Relaxed crystal structures

KAsSe2 (Cc), relaxed in PBE:
{"group": "Cc", "cell": {"a": 7.907, "b": 11.275, "c": 12.983, "beta": 108.53}, "sites": [["K", "4a", 0, 0.0241, 0], ["K", "4a", 0.1966, 0.2499, 0.7598], ["As", "4a", 0.0939, 0.3909, 0.0765], ["As", "4a", 0.2563, 0.1723, 0.3098], ["Se", "4a", 0.0216, 0.0363, 0.2573], ["Se", "4a", 0.109, 0.3673, 0.2692], ["Se", "4a", 0.2957, 0.2539, 0.0457], ["Se", "4a", 0.2973, 0.2075, 0.5056]]}

KLaGeSe4 (P21), relaxed in PBE:
{"group": "P2_1", "cell": {"a": 6.997, "b": 7.213, "c": 9.017, "beta": 97.06}, "sites": [["K", "2a", 0.7661, 0.76, 0.0715], ["La", "2a", 0.6979, 0.2701, 0.4502], ["Ge", "2a", 0.1816, 0.307, 0.3238], ["Se", "2a", 0.3638, 1.0329, 0.2912], ["Se", "2a", 0.4053, 0.5441, 0.2741], ["Se", "2a", 0.1152, 0.3724, 0.5714], ["Se", "2a", 0.8891, 0.3039, 0.1626]]}

K3SbSe4 (R3c), relaxed in PBE:
{"group": "R3c", "cell": {"a": 11.768, "c": 13.654}, "sites": [["K", "18b", 0.3259, 0.1276, 0.153], ["Sb", "6a", 0, 0, -0.0223], ["Se", "6a", 0, 0, 0.1617], ["Se", "18b", 0.2335, 0.1363, -0.083]]}

KCu2NbSe4 (Ama2), relaxed in PBE:
{"group": "Ama2", "cell": {"a": 7.826, "b": 19.355, "c": 5.727}, "sites": [["K", "4b", 0.25, 0.8161, 0.25], ["Cu", "4a", 0, 0, -0.0028], ["Cu", "4b", 0.25, 0.1056, 0.5126], ["Nb", "4b", 0.25, 0.108, 0.0123], ["Se", "4b", 0.25, 1.0029, 0.2578], ["Se", "4b", 0.25, 0.2088, 0.2636], ["Se", "8c", 0.5038, 0.1059, 0.764]]}

K3VSe4 (R3c), relaxed in PBE:
{"group": "R3c", "cell": {"a": 11.764, "c": 12.99}, "sites": [["K", "18b", 0.322, 0.1085, 0.153], ["V", "6a", 0, 0, -0.0277], ["Se", "6a", 0, 0, 0.1475], ["Se", "18b", 0.2122, 0.1372, -0.0843]]}

K3VSe4 (Cmc21), no spin, relaxed in PBE:
{"group": "Cmc2_1", "cell": {"a": 11.042, "b": 11.926, "c": 7.948}, "sites": [["K", "4a", 0, 0.1877, 0.51], ["K", "8b", 0.2861, 0.0416, 0.0065], ["V", "4a", 0, 0.2587, 0.0076], ["Se", "4a", 0, 0.3931, 0.217], ["Se", "4a", 0, 0.0819, 0.125], ["Se", "8b", 0.1697, 0.2804, 0.8441]]}

K4ZrSe4 (P-421c), no spin, relaxed in PBE:
{"group": "P-42_1c", "cell": {"a": 9.016, "c": 8.006}, "sites": [["K", "8e", 0.4143, 0.201, 0.9635], ["Zr", "2a", 0, 0, 0], ["Se", "8e", 0.0829, 0.2223, 0.1747]]}
